Relaxed surfaces of ScNi3Si2 (C2/m)

Miller indices refer to the conventional cell with roughly a = 15.1 Å, b = 3.7 Å, c = 9.1 Å, beta = 108.0°. A slab's termination, or an adsorbate's site, needn't be the most stable one. Unless it was free, the lattice is the bulk crystal's, which may come from another functional.

A (11-3) slab (36 Ni, 12 Sc and 24 Si atoms), relaxed in RPBE:
72
Lattice="7.8203 0 0 2.4302 13.3625 0 0 0 23.2422" pbc="T T F"
Si 2.071 9.29 7.351
Si 1.634 4.01 7.719
Si 5.456 5.065 7.742
Ni 2.171 1.804 7.921
Ni 8.205 10.699 8.034
Ni 7.714 5.495 8.136
Sc 2.941 6.539 8.1
Ni 2.783 11.323 8.14
Ni 8.524 13.341 8.053
Sc 7.019 2.724 8.248
Ni 8.2 8.072 8.158
Ni 4.147 9.212 8.176
Ni 5.824 7.201 8.261
Si 0.631 0.222 8.388
Sc 5.548 12.184 8.421
Si 4.387 1.481 8.476
Si 6.397 9.496 8.535
Ni 3.782 3.767 8.565
Si 9.029 12.002 9.767
Si 8.624 6.709 9.936
Ni 1.391 4.454 10.014
Si 4.51 7.822 10.011
Sc 2.045 9.321 10.245
Ni 4.83 0.103 10.33
Ni 7.257 0.851 10.353
Ni 5.276 2.759 10.369
Ni 3.39 12.169 10.442
Sc 6.143 5.456 10.512
Ni 6.87 8.229 10.487
Ni 4.927 10.051 10.459
Ni 7.292 10.794 10.509
Sc 2.251 1.58 10.57
Si 3.506 4.234 10.902
Si 7.655 3.036 10.991
Ni 2.88 6.519 11.014
Si 5.554 12.269 11.153
Si 5.703 1.357 12.089
Ni 8.377 7.107 12.229
Si 7.751 9.392 12.34
Si 3.602 10.59 12.251
Ni 3.964 2.833 12.733
Sc 5.114 8.171 12.731
Sc 9.006 12.047 12.673
Ni 7.867 1.457 12.8
Ni 6.329 3.575 12.783
Ni 4.387 5.397 12.755
Ni 3.996 0.161 12.912
Ni 5.981 10.867 12.873
Ni 3.999 12.775 12.889
Sc 1.391 4.305 12.997
Si 6.746 5.804 13.231
Ni 2.045 9.172 13.228
Si 2.633 6.918 13.306
Si 2.228 1.624 13.475
Si 4.859 4.13 14.707
Ni 7.475 9.86 14.677
Sc 5.708 1.443 14.821
Si 6.869 12.146 14.766
Si 0.375 0.042 14.855
Ni 5.433 6.425 14.981
Sc 4.238 10.903 14.994
Ni 0.653 2.304 15.102
Ni 7.109 4.414 15.066
Ni 3.056 5.554 15.084
Sc 8.316 7.087 15.142
Ni 3.543 8.131 15.106
Ni 2.733 0.285 15.19
Ni 3.052 2.927 15.208
Ni 9.085 11.822 15.321
Si 5.801 8.561 15.5
Si 1.802 9.616 15.523
Si 1.366 4.336 15.891

A (11-3) slab with Cl added as an adsorbate (1 Cl, 36 Ni, 12 Sc and 24 Si atoms), relaxed in RPBE with the first 36 atoms held:
73
Lattice="7.8203 0 0 2.4302 13.3625 0 0 0 23.2422" pbc="T T F"
Si 2.071 9.29 6.101
Si 1.634 4.01 6.469
Si 5.456 5.065 6.492
Ni 2.171 1.804 6.671
Ni 8.205 10.699 6.784
Ni 8.524 13.341 6.803
Ni 7.714 5.495 6.886
Sc 2.941 6.539 6.85
Ni 8.2 8.072 6.908
Ni 4.147 9.212 6.926
Ni 2.783 11.323 6.89
Sc 7.019 2.724 6.998
Ni 5.824 7.201 7.011
Si 0.631 0.222 7.138
Si 4.387 1.481 7.226
Sc 5.548 12.184 7.171
Ni 3.782 3.767 7.315
Si 6.397 9.496 7.285
Si 9.029 12.002 8.517
Si 8.624 6.709 8.686
Ni 1.391 4.454 8.764
Si 4.51 7.822 8.761
Sc 2.045 9.321 8.995
Ni 4.83 0.103 9.08
Ni 7.257 0.851 9.103
Ni 5.276 2.759 9.119
Ni 6.87 8.229 9.237
Ni 4.927 10.051 9.209
Ni 3.39 12.169 9.192
Sc 2.251 1.58 9.32
Sc 6.143 5.456 9.262
Ni 7.292 10.794 9.259
Si 7.655 3.036 9.741
Si 3.506 4.234 9.652
Ni 2.88 6.519 9.764
Si 5.554 12.269 9.903
Si 5.715 1.359 10.854
Ni 8.373 7.102 10.973
Si 3.594 10.585 10.999
Si 7.753 9.385 11.083
Sc 9.018 12.056 11.408
Ni 7.896 1.429 11.522
Ni 3.969 2.828 11.498
Ni 4.392 5.412 11.484
Sc 5.114 8.161 11.483
Ni 6.354 3.555 11.556
Ni 5.965 10.828 11.593
Ni 4.007 0.166 11.651
Ni 4.059 12.744 11.714
Sc 1.415 4.291 11.762
Si 6.748 5.799 11.979
Ni 2.036 9.174 11.986
Si 2.622 6.918 12.056
Si 2.237 1.62 12.258
Si 4.823 4.137 13.402
Ni 7.45 9.822 13.421
Si 6.842 12.074 13.422
Si 0.351 0.042 13.595
Sc 5.669 1.427 13.651
Ni 5.398 6.422 13.717
Sc 4.197 10.866 13.742
Ni 0.567 2.335 13.79
Ni 7.064 4.443 13.832
Ni 3.028 5.537 13.826
Sc 8.3 7.074 13.898
Ni 3.514 8.117 13.868
Ni 2.732 0.229 14.006
Ni 3.036 2.91 14.039
Ni 9.055 11.804 14.042
Si 5.777 8.539 14.264
Si 1.767 9.6 14.284
Si 1.32 4.336 14.634
Cl 4.007 1.343 15.635

A (11-3) slab with Cl added as an adsorbate (1 Cl, 36 Ni, 12 Sc and 24 Si atoms), relaxed in RPBE with the first 36 atoms held:
73
Lattice="7.8203 0 0 2.4302 13.3625 0 0 0 23.2422" pbc="T T F"
Si 2.071 9.29 6.101
Si 1.634 4.01 6.469
Si 5.456 5.065 6.492
Ni 2.171 1.804 6.671
Ni 8.205 10.699 6.784
Ni 8.524 13.341 6.803
Ni 7.714 5.495 6.886
Sc 2.941 6.539 6.85
Ni 8.2 8.072 6.908
Ni 4.147 9.212 6.926
Ni 2.783 11.323 6.89
Sc 7.019 2.724 6.998
Ni 5.824 7.201 7.011
Si 0.631 0.222 7.138
Si 4.387 1.481 7.226
Sc 5.548 12.184 7.171
Ni 3.782 3.767 7.315
Si 6.397 9.496 7.285
Si 9.029 12.002 8.517
Si 8.624 6.709 8.686
Ni 1.391 4.454 8.764
Si 4.51 7.822 8.761
Sc 2.045 9.321 8.995
Ni 4.83 0.103 9.08
Ni 7.257 0.851 9.103
Ni 5.276 2.759 9.119
Ni 6.87 8.229 9.237
Ni 4.927 10.051 9.209
Ni 3.39 12.169 9.192
Sc 2.251 1.58 9.32
Sc 6.143 5.456 9.262
Ni 7.292 10.794 9.259
Si 7.655 3.036 9.741
Si 3.506 4.234 9.652
Ni 2.88 6.519 9.764
Si 5.554 12.269 9.903
Si 5.715 1.362 10.838
Ni 8.377 7.1 10.973
Si 3.615 10.578 11.034
Si 7.752 9.391 11.081
Sc 9.054 12.054 11.357
Ni 7.894 1.46 11.513
Ni 3.968 2.832 11.49
Ni 6.342 3.571 11.549
Ni 4.385 5.399 11.504
Sc 5.109 8.169 11.474
Ni 5.971 10.854 11.625
Ni 4.002 0.173 11.664
Sc 1.403 4.294 11.748
Ni 4.027 12.748 11.663
Si 6.748 5.808 11.978
Ni 2.035 9.175 11.977
Si 2.63 6.922 12.053
Si 2.246 1.6 12.287
Ni 7.509 9.851 13.404
Si 6.976 12.119 13.377
Si 0.333 0.096 13.496
Si 4.856 4.144 13.457
Sc 5.698 1.462 13.564
Ni 5.431 6.438 13.722
Ni 0.613 2.358 13.808
Ni 7.097 4.45 13.83
Ni 3.053 5.57 13.839
Ni 3.554 8.134 13.847
Sc 8.321 7.087 13.895
Sc 4.247 10.942 13.949
Ni 2.771 0.146 13.97
Ni 3.038 2.965 13.954
Ni 9.128 11.82 14.025
Si 5.821 8.569 14.227
Si 1.813 9.606 14.276
Si 1.357 4.353 14.654
Cl 4.926 12.315 15.929

A (11-3) slab with Cl added as an adsorbate (1 Cl, 36 Ni, 12 Sc and 24 Si atoms), relaxed in RPBE with the first 36 atoms held:
73
Lattice="7.8203 0 0 2.4302 13.3625 0 0 0 23.2422" pbc="T T F"
Si 2.071 9.29 6.101
Si 1.634 4.01 6.469
Si 5.456 5.065 6.492
Ni 2.171 1.804 6.671
Ni 8.205 10.699 6.784
Ni 8.524 13.341 6.803
Ni 7.714 5.495 6.886
Sc 2.941 6.539 6.85
Ni 8.2 8.072 6.908
Ni 4.147 9.212 6.926
Ni 2.783 11.323 6.89
Sc 7.019 2.724 6.998
Ni 5.824 7.201 7.011
Si 0.631 0.222 7.138
Si 4.387 1.481 7.226
Sc 5.548 12.184 7.171
Ni 3.782 3.767 7.315
Si 6.397 9.496 7.285
Si 9.029 12.002 8.517
Si 8.624 6.709 8.686
Ni 1.391 4.454 8.764
Si 4.51 7.822 8.761
Sc 2.045 9.321 8.995
Ni 4.83 0.103 9.08
Ni 7.257 0.851 9.103
Ni 5.276 2.759 9.119
Ni 6.87 8.229 9.237
Ni 4.927 10.051 9.209
Ni 3.39 12.169 9.192
Sc 2.251 1.58 9.32
Sc 6.143 5.456 9.262
Ni 7.292 10.794 9.259
Si 7.655 3.036 9.741
Si 3.506 4.234 9.652
Ni 2.88 6.519 9.764
Si 5.554 12.269 9.903
Si 5.707 1.358 10.839
Ni 8.377 7.112 10.975
Si 3.602 10.586 11.002
Si 7.746 9.394 11.075
Sc 9.009 12.046 11.419
Ni 3.971 2.831 11.479
Ni 6.331 3.589 11.521
Ni 4.393 5.4 11.503
Sc 5.1 8.152 11.473
Ni 7.871 1.456 11.55
Ni 5.974 10.858 11.616
Ni 4.002 12.768 11.635
Ni 4.003 0.156 11.658
Sc 1.391 4.295 11.749
Ni 2.055 9.137 11.941
Si 6.783 5.814 12.021
Si 2.598 6.888 12.094
Si 2.237 1.614 12.216
Si 4.879 4.12 13.442
Ni 7.473 9.852 13.398
Si 6.869 12.136 13.505
Si 0.379 0.017 13.597
Sc 5.725 1.437 13.572
Ni 5.433 6.429 13.727
Sc 4.259 10.902 13.749
Ni 7.129 4.376 13.818
Ni 3.069 5.516 13.835
Ni 3.548 8.134 13.839
Ni 2.737 0.273 13.935
Ni 0.674 2.263 13.857
Ni 3.086 2.892 13.95
Ni 9.069 11.837 14.088
Si 5.796 8.571 14.238
Si 1.807 9.647 14.2
Sc 8.322 7.032 14.284
Si 1.397 4.262 14.639
Cl 8.418 7.129 16.624

A (11-3) slab with OH added as an adsorbate (1 H, 36 Ni, 1 O, 12 Sc and 24 Si atoms), relaxed in RPBE with the first 36 atoms held:
74
Lattice="7.8203 0 0 2.4302 13.3625 0 0 0 23.2422" pbc="T T F"
Si 2.071 9.29 6.101
Si 1.634 4.01 6.469
Si 5.456 5.065 6.492
Ni 2.171 1.804 6.671
Ni 8.205 10.699 6.784
Ni 8.524 13.341 6.803
Ni 7.714 5.495 6.886
Sc 2.941 6.539 6.85
Ni 8.2 8.072 6.908
Ni 4.147 9.212 6.926
Ni 2.783 11.323 6.89
Sc 7.019 2.724 6.998
Ni 5.824 7.201 7.011
Si 0.631 0.222 7.138
Si 4.387 1.481 7.226
Sc 5.548 12.184 7.171
Ni 3.782 3.767 7.315
Si 6.397 9.496 7.285
Si 9.029 12.002 8.517
Si 8.624 6.709 8.686
Ni 1.391 4.454 8.764
Si 4.51 7.822 8.761
Sc 2.045 9.321 8.995
Ni 4.83 0.103 9.08
Ni 7.257 0.851 9.103
Ni 5.276 2.759 9.119
Ni 6.87 8.229 9.237
Ni 4.927 10.051 9.209
Ni 3.39 12.169 9.192
Sc 2.251 1.58 9.32
Sc 6.143 5.456 9.262
Ni 7.292 10.794 9.259
Si 7.655 3.036 9.741
Si 3.506 4.234 9.652
Ni 2.88 6.519 9.764
Si 5.554 12.269 9.903
Si 5.707 1.365 10.839
Ni 8.371 7.119 10.975
Si 3.581 10.576 11.014
Si 7.757 9.407 11.077
Sc 9.004 12.073 11.402
Ni 3.974 2.844 11.484
Ni 6.341 3.584 11.535
Ni 4.399 5.411 11.506
Sc 5.127 8.166 11.457
Ni 7.871 1.459 11.556
Ni 5.961 10.865 11.619
Ni 4.003 12.769 11.641
Ni 4 0.166 11.656
Sc 1.4 4.311 11.738
Si 6.767 5.81 11.993
Si 2.614 6.939 12.044
Ni 2.007 9.193 12.091
Si 2.236 1.627 12.22
Ni 7.523 9.898 13.364
Si 4.894 4.137 13.454
Si 6.876 12.146 13.501
Si 0.38 0.043 13.609
Sc 5.723 1.43 13.572
Ni 5.488 6.44 13.748
Sc 4.229 10.903 13.745
Ni 7.139 4.417 13.825
Ni 3.088 5.56 13.797
Ni 3.663 8.158 13.759
Ni 2.743 0.284 13.933
Ni 0.677 2.305 13.855
Ni 3.081 2.93 13.948
Sc 8.342 7.072 14.007
Ni 9.086 11.822 14.107
Si 5.877 8.6 14.211
Si 1.795 9.614 14.401
Si 1.405 4.339 14.632
O 9.168 8.346 15.638
H 2.133 7.999 16.103

A (11-3) slab with OH added as an adsorbate (1 H, 36 Ni, 1 O, 12 Sc and 24 Si atoms), relaxed in RPBE with the first 36 atoms held:
74
Lattice="7.8203 0 0 2.4302 13.3625 0 0 0 23.2422" pbc="T T F"
Si 2.071 9.29 6.101
Si 1.634 4.01 6.469
Si 5.456 5.065 6.492
Ni 2.171 1.804 6.671
Ni 8.205 10.699 6.784
Ni 8.524 13.341 6.803
Ni 7.714 5.495 6.886
Sc 2.941 6.539 6.85
Ni 8.2 8.072 6.908
Ni 4.147 9.212 6.926
Ni 2.783 11.323 6.89
Sc 7.019 2.724 6.998
Ni 5.824 7.201 7.011
Si 0.631 0.222 7.138
Si 4.387 1.481 7.226
Sc 5.548 12.184 7.171
Ni 3.782 3.767 7.315
Si 6.397 9.496 7.285
Si 9.029 12.002 8.517
Si 8.624 6.709 8.686
Ni 1.391 4.454 8.764
Si 4.51 7.822 8.761
Sc 2.045 9.321 8.995
Ni 4.83 0.103 9.08
Ni 7.257 0.851 9.103
Ni 5.276 2.759 9.119
Ni 6.87 8.229 9.237
Ni 4.927 10.051 9.209
Ni 3.39 12.169 9.192
Sc 2.251 1.58 9.32
Sc 6.143 5.456 9.262
Ni 7.292 10.794 9.259
Si 7.655 3.036 9.741
Si 3.506 4.234 9.652
Ni 2.88 6.519 9.764
Si 5.554 12.269 9.903
Si 5.714 1.361 10.857
Ni 8.374 7.104 10.973
Si 3.592 10.588 10.997
Si 7.753 9.388 11.081
Sc 9.015 12.06 11.41
Ni 7.896 1.433 11.523
Ni 3.972 2.83 11.495
Ni 4.39 5.42 11.479
Sc 5.114 8.165 11.481
Ni 6.358 3.557 11.559
Ni 5.963 10.829 11.593
Ni 4.007 0.167 11.654
Ni 4.052 12.754 11.701
Sc 1.412 4.295 11.766
Si 6.746 5.804 11.979
Ni 2.035 9.177 11.986
Si 2.623 6.923 12.056
Si 2.234 1.623 12.257
Si 4.832 4.162 13.391
Ni 7.456 9.826 13.418
Si 6.828 12.066 13.424
Si 0.362 0.052 13.606
Sc 5.642 1.435 13.68
Ni 5.403 6.438 13.717
Sc 4.189 10.882 13.738
Ni 0.567 2.338 13.801
Ni 7.073 4.454 13.836
Ni 3.033 5.548 13.828
Sc 8.301 7.081 13.894
Ni 3.516 8.129 13.865
Ni 2.73 0.242 14.02
Ni 3.043 2.931 14.028
Ni 9.052 11.815 14.037
Si 5.778 8.555 14.263
Si 1.769 9.609 14.285
Si 1.332 4.334 14.64
O 4.132 1.376 15.127
H 4.015 1.457 16.085

A (11-3) slab with OH added as an adsorbate (1 H, 36 Ni, 1 O, 12 Sc and 24 Si atoms), relaxed in RPBE with the first 36 atoms held:
74
Lattice="7.8203 0 0 2.4302 13.3625 0 0 0 23.2422" pbc="T T F"
Si 2.071 9.29 6.101
Si 1.634 4.01 6.469
Si 5.456 5.065 6.492
Ni 2.171 1.804 6.671
Ni 8.205 10.699 6.784
Ni 8.524 13.341 6.803
Ni 7.714 5.495 6.886
Sc 2.941 6.539 6.85
Ni 8.2 8.072 6.908
Ni 4.147 9.212 6.926
Ni 2.783 11.323 6.89
Sc 7.019 2.724 6.998
Ni 5.824 7.201 7.011
Si 0.631 0.222 7.138
Si 4.387 1.481 7.226
Sc 5.548 12.184 7.171
Ni 3.782 3.767 7.315
Si 6.397 9.496 7.285
Si 9.029 12.002 8.517
Si 8.624 6.709 8.686
Ni 1.391 4.454 8.764
Si 4.51 7.822 8.761
Sc 2.045 9.321 8.995
Ni 4.83 0.103 9.08
Ni 7.257 0.851 9.103
Ni 5.276 2.759 9.119
Ni 6.87 8.229 9.237
Ni 4.927 10.051 9.209
Ni 3.39 12.169 9.192
Sc 2.251 1.58 9.32
Sc 6.143 5.456 9.262
Ni 7.292 10.794 9.259
Si 7.655 3.036 9.741
Si 3.506 4.234 9.652
Ni 2.88 6.519 9.764
Si 5.554 12.269 9.903
Si 5.715 1.363 10.838
Ni 8.378 7.1 10.974
Si 3.616 10.579 11.037
Si 7.751 9.391 11.085
Sc 9.051 12.053 11.349
Ni 7.896 1.469 11.517
Ni 3.965 2.833 11.49
Ni 6.337 3.575 11.543
Ni 4.385 5.4 11.505
Sc 5.11 8.17 11.475
Ni 5.973 10.858 11.627
Ni 4.016 12.753 11.647
Ni 4.001 0.173 11.662
Sc 1.404 4.287 11.751
Si 6.75 5.807 11.978
Ni 2.036 9.173 11.978
Si 2.631 6.92 12.053
Si 2.252 1.593 12.3
Ni 7.511 9.855 13.41
Si 6.992 12.129 13.375
Si 0.322 0.1 13.482
Si 4.856 4.143 13.458
Sc 5.685 1.464 13.564
Ni 5.434 6.434 13.722
Ni 0.623 2.345 13.828
Ni 7.101 4.438 13.826
Ni 3.053 5.565 13.84
Sc 8.324 7.085 13.892
Ni 3.555 8.126 13.854
Ni 2.764 0.125 13.978
Ni 3.043 2.958 13.967
Sc 4.272 10.962 13.993
Ni 9.138 11.817 14.031
Si 5.826 8.564 14.229
Si 1.823 9.607 14.279
Si 1.358 4.348 14.66
O 4.808 12.214 15.519
H 4.178 12.637 16.124

A (11-3) slab (45 Ni, 15 Sc and 30 Si atoms), relaxed in r2SCAN:
90
Lattice="7.6887 0 0 2.378 13.1569 0 0 0 25.4292" pbc="T T F"
Si 2.023 9.145 7.36
Si 1.592 3.948 7.709
Si 5.352 5 7.744
Ni 2.112 1.776 7.919
Ni 8.061 10.535 8.039
Ni 7.575 5.435 8.141
Sc 2.875 6.456 8.087
Ni 8.341 13.133 8.071
Sc 6.874 2.679 8.208
Ni 8.048 7.944 8.164
Ni 4.06 9.076 8.202
Ni 2.732 11.131 8.154
Ni 5.717 7.094 8.281
Si 0.6 0.207 8.381
Sc 5.449 12 8.375
Si 4.291 1.461 8.461
Ni 3.707 3.702 8.541
Si 6.274 9.35 8.517
Si 8.881 11.82 9.729
Ni 1.363 4.395 9.945
Si 8.462 6.614 9.934
Si 4.421 7.71 10.005
Sc 2.009 9.17 10.226
Ni 4.764 0.117 10.298
Ni 7.133 0.831 10.33
Ni 5.176 2.709 10.33
Ni 6.74 8.111 10.431
Ni 4.845 9.897 10.438
Ni 7.158 10.641 10.44
Ni 3.336 11.972 10.398
Sc 2.201 1.543 10.501
Sc 6.039 5.379 10.487
Si 3.432 4.182 10.829
Si 7.526 2.993 10.904
Ni 2.802 6.423 10.956
Si 5.466 12.086 11.076
Si 5.611 1.356 12.062
Ni 8.194 7.041 12.196
Si 7.627 9.281 12.219
Si 3.538 10.429 12.204
Sc 8.826 11.869 12.527
Ni 3.87 2.798 12.608
Ni 6.223 3.545 12.646
Ni 4.309 5.394 12.645
Ni 7.746 1.484 12.715
Sc 5.09 8.062 12.715
Ni 3.932 0.169 12.821
Ni 5.871 10.73 12.784
Ni 3.957 12.58 12.783
Sc 1.354 4.255 12.902
Si 6.642 5.696 13.225
Si 2.554 6.843 13.211
Ni 1.987 9.083 13.233
Si 2.192 1.611 13.367
Si 4.714 4.038 14.353
Ni 7.379 9.701 14.473
Si 2.654 13.131 14.525
Si 6.749 11.942 14.6
Sc 5.601 1.425 14.929
Sc 4.141 10.746 14.943
Ni 6.844 4.152 15.031
Ni 3.023 5.483 14.989
Ni 5.336 6.228 14.991
Ni 3.44 8.013 14.998
Ni 2.627 0.258 15.099
Ni 0.669 2.136 15.099
Ni 3.039 2.851 15.131
Sc 8.171 6.954 15.204
Si 5.759 8.415 15.425
Si 1.718 9.51 15.495
Ni 8.817 11.729 15.484
Si 1.299 4.304 15.7
Si 3.907 6.774 16.912
Ni 6.473 12.422 16.888
Si 3.511 1.506 16.968
Si 7.202 2.76 17.048
Sc 4.731 4.124 17.054
Ni 4.463 9.03 17.149
Sc 0.929 0.288 17.221
Ni 6.121 7.048 17.228
Ni 7.448 4.993 17.275
Ni 2.132 8.18 17.266
Sc 7.306 9.668 17.343
Ni 2.606 10.689 17.289
Ni 1.839 2.991 17.358
Ni 2.12 5.59 17.39
Ni 5.69 1.191 17.51
Si 4.828 11.124 17.685
Si 8.588 12.176 17.72
Si 8.157 6.98 18.069

A (100) slab (18 Ni, 6 Sc and 12 Si atoms, net moment 0.7 μB), relaxed in r2SCAN with the first 12 atoms held:
36
Lattice="3.6495 0 0 0 9.0242 0 0 0 28.0206" pbc="T T F"
Ni 0 2.838 12.227
Si 1.825 6.865 12.322
Sc 0 0 12.848
Ni 1.825 4.512 12.848
Si 1.825 2.159 13.373
Ni 0 6.186 13.468
Ni 1.825 7.788 14.553
Si 1.825 5.568 14.814
Sc 0 3.461 15.058
Ni 1.825 1.109 15.402
Si 0 8.744 15.675
Ni 0 6.481 15.914
Si 0 3.159 7.553
Ni 0 5.424 7.794
Sc 1.825 1.1 8.187
Si 1.825 6.528 8.412
Ni 1.825 4.029 8.627
Ni 0 7.787 8.581
Ni 0 2.609 9.76
Si 0 0.343 10.122
Ni 1.825 7.945 10.347
Sc 0 5.604 10.572
Si 1.825 3.505 10.821
Ni 1.825 1.295 11.168
Ni 1.825 4.864 16.899
Si 1.825 2.583 17.078
Ni 0 1.18 17.422
Sc 1.825 7.95 17.736
Si 0 5.763 17.986
Ni 0 3.542 18.142
Ni 1.825 5.217 19.358
Si 0 0.224 19.552
Sc 1.825 2.301 19.833
Ni 0 6.82 19.901
Ni 1.825 8.258 20.239
Si 0 4.443 20.35

A (201) slab (27 Ni, 9 Sc and 18 Si atoms), relaxed in r2SCAN with the first 21 atoms held:
54
Lattice="3.6495 0 0 -1.8248 13.3765 0 0 0 29.346" pbc="T T F"
Sc 1.825 9.27 12.242
Sc 0 0 12.277
Sc 0 4.106 12.313
Si 0 11.268 12.978
Ni 1.825 6.257 13.12
Si 0 7.615 13.568
Ni 1.825 2.296 13.853
Ni 1.825 11.301 14.31
Ni 0 13.234 14.378
Si 1.825 4.466 14.524
Ni 0 9.553 14.673
Si 0 1.264 14.822
Ni 0 5.872 14.968
Ni 1.825 7.805 15.036
Ni 0 3.433 15.493
Si 0 11.491 15.778
Ni 1.825 12.849 16.226
Si 0 7.838 16.368
Sc 1.825 1.623 17.033
Sc 1.825 5.729 17.069
Sc 1.825 9.836 17.104
Sc 0 3.611 7.754
Sc 0 7.614 7.793
Si 1.825 5.605 8.102
Ni 0 0.545 8.282
Si 1.825 1.793 8.503
Ni 1.825 9.989 9.313
Ni 0 5.554 9.526
Ni 1.825 7.558 9.59
Si 1.825 12.195 9.719
Ni 1.825 3.772 9.831
Ni 1.825 0.208 10.114
Si 0 8.992 10.117
Ni 0 2.084 10.208
Ni 0 11.18 10.732
Si 1.825 5.748 10.96
Ni 0 7.135 11.427
Si 1.825 2.115 11.533
Si 0 3.616 17.795
Ni 0 11.99 17.902
Si 1.825 13.359 18.372
Ni 0 7.914 18.607
Ni 1.825 3.634 19.127
Ni 0 5.503 19.23
Si 0 10.255 19.408
Ni 0 1.949 19.477
Si 1.825 6.888 19.603
Ni 1.825 11.608 19.738
Ni 1.825 0.179 19.783
Ni 1.825 9.102 19.838
Si 0 3.886 20.809
Si 0 0.106 21.132
Ni 1.825 5.148 21.054
Sc 1.825 2.066 21.621

A (401) slab (36 Ni, 12 Sc and 24 Si atoms), relaxed in r2SCAN with the first 29 atoms held:
72
Lattice="3.6495 0 0 -1.8248 21.5626 0 0 0 26.2937" pbc="T T F"
Ni 1.825 1.889 11.017
Sc 1.825 9.046 10.996
Ni 0 20.957 10.987
Ni 1.825 5.913 11.183
Si 0 0.666 11.733
Si 0 15.253 11.728
Si 0 7.137 11.921
Sc 1.825 13.042 11.943
Si 0 18.947 11.965
Si 1.825 3.855 12.153
Si 0 10.831 12.158
Ni 1.825 20.171 12.703
Ni 0 2.633 12.869
Ni 0 5.127 12.899
Sc 1.825 17.038 12.89
Ni 1.825 6.997 13.395
Ni 0 8.782 13.429
Ni 1.825 10.567 13.464
Sc 1.825 0.526 13.968
Ni 0 12.437 13.96
Ni 0 14.931 13.989
Ni 0 18.955 14.155
Si 0 6.733 14.7
Si 1.825 13.708 14.705
Sc 1.825 4.521 14.916
Si 0 10.426 14.938
Si 1.825 20.179 14.893
Si 0 2.31 15.131
Si 0 16.897 15.126
Ni 0 2.571 7.691
Ni 0 5.53 7.743
Ni 1.825 4.038 7.764
Ni 1.825 8.004 8.248
Ni 1.825 14.497 8.177
Sc 1.825 17.584 8.33
Ni 1.825 10.444 8.482
Si 0 9.225 8.708
Si 0 15.654 8.685
Si 1.825 2.017 8.764
Si 1.825 5.913 8.956
Sc 1.825 21.516 9.026
Si 1.825 12.514 9.229
Si 0 19.408 9.165
Ni 0 7.099 9.699
Ni 0 13.752 9.896
Sc 0 3.916 9.963
Ni 0 11.266 9.974
Ni 1.825 15.54 10.414
Ni 0 17.263 10.422
Ni 1.825 19.053 10.525
Ni 1.825 11.659 15.693
Ni 1.825 15.674 15.772
Sc 1.825 8.531 15.89
Ni 1.825 18.144 15.866
Ni 0 20.037 16.346
Ni 0 0.282 16.436
Ni 1.825 2.024 16.435
Ni 0 6.338 16.896
Sc 0 13.68 16.851
Ni 0 3.839 16.96
Ni 0 10.66 17.202
Si 1.825 5.091 17.639
Si 1.825 19.648 17.709
Sc 0 17.426 17.836
Si 1.825 11.81 17.929
Si 1.825 15.397 18.044
Si 0 1.913 18.146
Si 0 8.425 18.129
Ni 1.825 7.186 18.37
Ni 1.825 9.654 18.505
Sc 0 21.521 18.508
Ni 1.825 3.082 18.66
